Relaxed point defects in SrMg2Bi2 (P-3m1)

Each is one defect in a periodic cell, named by the atoms that it adds and removes. Nearby atoms may have rearranged, and its site needn't be the most stable one. Unless it was free, the lattice is the bulk crystal's, which may come from another functional.

One interstitial H atom (Bi20HMg20Sr10, charge +1), relaxed in HSE06:
51
Lattice="7.2258 -4.1718 7.9847 9.6344 0 -7.9847 4.8172 8.3437 7.9847" pbc="T T T"
Mg 12.037 -1.43 -5.023
Mg 7.085 1.217 -3.069
Mg 12.195 1.309 -3.063
Bi 9.376 2.92 -2.151
Bi 12.034 -1.4 -2.041
H 10.929 2.086 -1.48
Sr 4.836 -0.012 -0.016
Sr 9.61 -0.034 0.004
Sr 14.45 -0.002 -0.019
Sr 12.057 4.201 0.002
Bi 9.635 -2.79 2.019
Bi 14.444 -2.811 2.002
Bi 2.426 1.379 2.018
Bi 7.224 1.376 2.021
Bi 12.025 1.387 1.982
Bi 16.869 1.391 2.006
Bi 9.631 5.548 2.015
Bi 14.461 5.536 2.001
Mg 16.865 -1.411 2.846
Mg 14.43 2.753 2.948
Mg 7.229 -1.405 2.986
Mg 12.034 -1.388 2.954
Mg 4.831 2.789 2.979
Mg 9.623 2.767 2.974
Mg 12.051 6.895 2.954
Mg 16.928 1.588 4.929
Mg 9.659 -2.767 4.988
Mg 7.24 1.389 4.99
Mg 12.042 1.398 4.953
Mg 14.474 5.536 4.961
Mg 4.84 5.582 4.999
Mg 9.637 5.552 4.981
Bi 12.085 -1.374 5.936
Bi 9.644 2.779 5.937
Bi 14.454 2.75 5.932
Bi 12.062 6.89 5.948
Bi 7.245 6.964 5.944
Bi 7.241 -1.386 5.956
Bi 4.825 2.798 5.951
Bi 19.309 2.815 5.96
Sr 9.649 0.009 7.959
Sr 7.249 4.175 7.964
Sr 12.045 4.151 7.983
Sr 16.85 4.157 7.977
Sr 4.839 8.338 7.971
Sr 14.371 0.045 8.105
Bi 12.02 1.401 10.034
Bi 9.642 5.562 10.002
Mg 9.641 2.799 10.96
Mg 14.452 2.782 10.97
Mg 9.657 5.591 12.967

One interstitial H atom (Bi20HMg20Sr10, atomic moments summing to 0.5 μB), loosely relaxed in HSE06:
51
Lattice="7.2258 -4.1718 7.9847 9.6344 0 -7.9847 4.8172 8.3437 7.9847" pbc="T T T"
Mg 12.022 -1.416 -5.031
Mg 7.128 1.342 -3.054
Mg 12.07 1.384 -2.909
Bi 12.051 -1.456 -2.084
Bi 9.445 2.894 -2.147
H 11.383 1.766 -1.03
Sr 14.392 0.031 -0.051
Sr 9.727 0.083 -0.089
Sr 12.019 4.047 -0.076
Sr 4.81 0 -0.014
Bi 9.625 -2.765 1.987
Bi 14.431 -2.791 1.984
Bi 7.238 1.38 1.986
Bi 16.844 1.402 1.987
Bi 9.634 5.542 1.996
Bi 14.425 5.544 1.978
Bi 2.399 1.386 2.056
Bi 12.04 1.377 2.073
Mg 16.837 -1.39 2.901
Mg 12.031 6.928 2.947
Mg 7.216 -1.39 2.958
Mg 12.016 -1.405 2.969
Mg 4.823 2.772 2.961
Mg 9.623 2.773 2.983
Mg 14.432 2.782 2.97
Mg 16.868 1.511 4.936
Mg 9.612 -2.762 4.961
Mg 7.255 1.396 4.958
Mg 12.049 1.396 5.012
Mg 4.84 5.575 4.971
Mg 9.645 5.573 4.969
Mg 14.446 5.572 4.95
Bi 7.206 -1.377 5.936
Bi 12.018 -1.392 5.945
Bi 4.883 2.807 5.904
Bi 9.641 2.79 5.947
Bi 14.444 2.806 5.944
Bi 19.292 2.769 5.94
Bi 7.234 6.974 5.92
Bi 12.053 6.96 5.936
Sr 9.615 -0.006 7.969
Sr 14.4 0.027 8.009
Sr 7.23 4.192 7.953
Sr 12.037 4.188 7.965
Sr 16.854 4.156 7.957
Bi 12.024 1.397 9.995
Bi 9.632 5.563 9.985
Mg 9.626 2.781 10.946
Mg 14.45 2.789 10.934
Mg 9.649 5.546 12.948
Sr 12.05 4.172 15.944

One interstitial H atom (Bi20HMg20Sr10, charge -1), relaxed in HSE06:
51
Lattice="7.2258 -4.1718 7.9847 9.6344 0 -7.9847 4.8172 8.3437 7.9847" pbc="T T T"
Mg 11.99 -1.423 -4.962
Mg 7.23 1.385 -3.057
Mg 12.011 1.404 -2.951
Bi 12.035 -1.403 -1.999
Bi 9.576 2.801 -1.997
Sr 9.619 0 -0.009
Sr 14.477 0.024 -0.031
Sr 12.04 4.168 -0.032
Sr 14.445 8.318 -0.005
Sr 4.806 0.297 0.056
Sr 6.96 4.023 0.073
H 4.81 2.769 0.733
Bi 9.613 -2.828 1.976
Bi 14.44 -2.807 1.962
Bi 12.061 1.416 1.973
Bi 16.905 1.362 2.007
Bi 9.595 5.51 2.016
Bi 14.426 5.528 2.042
Bi 2.265 1.319 2.122
Bi 7.341 1.306 2.124
Mg 4.802 2.769 2.737
Mg 12.022 -1.397 2.823
Mg 7.228 -1.444 3.015
Mg 16.797 -1.397 3.01
Mg 14.479 2.743 2.978
Mg 9.664 2.757 3.017
Mg 11.997 6.923 2.978
Mg 9.629 -2.792 4.938
Mg 12.05 1.421 4.938
Mg 7.249 1.379 5.035
Mg 16.856 1.387 4.989
Mg 9.636 5.549 5.005
Mg 4.838 5.59 5.022
Mg 14.424 5.555 5.023
Bi 12.037 -1.382 5.702
Bi 4.82 2.787 5.867
Bi 7.263 -1.404 5.99
Bi 9.651 2.761 5.995
Bi 14.438 2.753 5.961
Bi 19.252 2.785 5.957
Bi 7.266 6.977 5.992
Bi 12.01 6.982 5.959
Sr 16.839 4.126 7.975
Sr 7.212 4.162 7.979
Sr 12.012 4.189 7.973
Sr 9.889 -0.156 8.05
Bi 9.596 5.623 10.008
Bi 12.033 1.535 10.097
Mg 9.607 2.841 10.978
Mg 14.474 2.781 11.001
Mg 9.648 5.588 12.991
